Relaxed structures: P42/mnm TaO2(100) on P63/mmc Co(0001)

3 cells of TaO2(100) on 8 of Co(0001), with [010] along [11-20]; the film is strained by −0.2% and −0.3% in the plane and +0.4% along its normal. The learned potential PET-MAD placed the film on the substrate, for up to three pairs of terminations. DFT then relaxed up to 6 Å on each side of the interface, with the rest of the substrate held and the rest of the film rigid, and the same atoms of each slab alone.

The strained slab of P42/mnm TaO2(100) alone (30 O and 15 Ta atoms), relaxed in r2SCAN+rVV10:
45
Lattice="4.9325 0 0 0 8.5434 0 0 0 25.6" pbc="T T F"
O 1.274 6.416 6.547
O 0.667 0.739 6.985
O 0.667 3.551 6.985
Ta 1.431 5.107 7.96
Ta 1.432 7.726 7.959
Ta 1.171 2.145 8.101
O 2.801 6.416 8.639
O 2.548 0.762 8.746
O 2.548 3.528 8.747
O 0.105 4.968 9.361
O 0.106 7.865 9.361
O 4.82 2.145 9.481
Ta 3.772 0.559 10.413
Ta 3.771 3.731 10.414
Ta 3.857 6.418 10.383
O 2.734 2.146 11.287
O 2.639 5.021 11.396
O 2.639 7.811 11.396
O 0.203 0.733 11.844
O 0.203 3.558 11.844
O 0.233 6.417 11.883
Ta 1.306 2.146 12.877
Ta 1.306 4.994 12.877
Ta 1.306 7.842 12.877
O 2.403 0.722 13.928
O 2.403 3.57 13.928
O 2.403 6.418 13.928
O 4.909 2.139 14.377
O 4.909 4.987 14.377
O 4.909 7.835 14.377
Ta 3.752 0.717 15.352
Ta 3.752 3.565 15.352
Ta 3.752 6.413 15.352
O 2.585 2.141 16.385
O 2.585 4.989 16.385
O 2.585 7.837 16.385
O 4.912 0.723 17.034
O 4.912 3.57 17.034
O 4.912 6.418 17.034
Ta 1.254 2.148 17.743
Ta 1.254 4.996 17.743
Ta 1.254 7.844 17.743
O 1.671 0.723 18.991
O 1.671 3.571 18.991
O 1.671 6.418 18.991
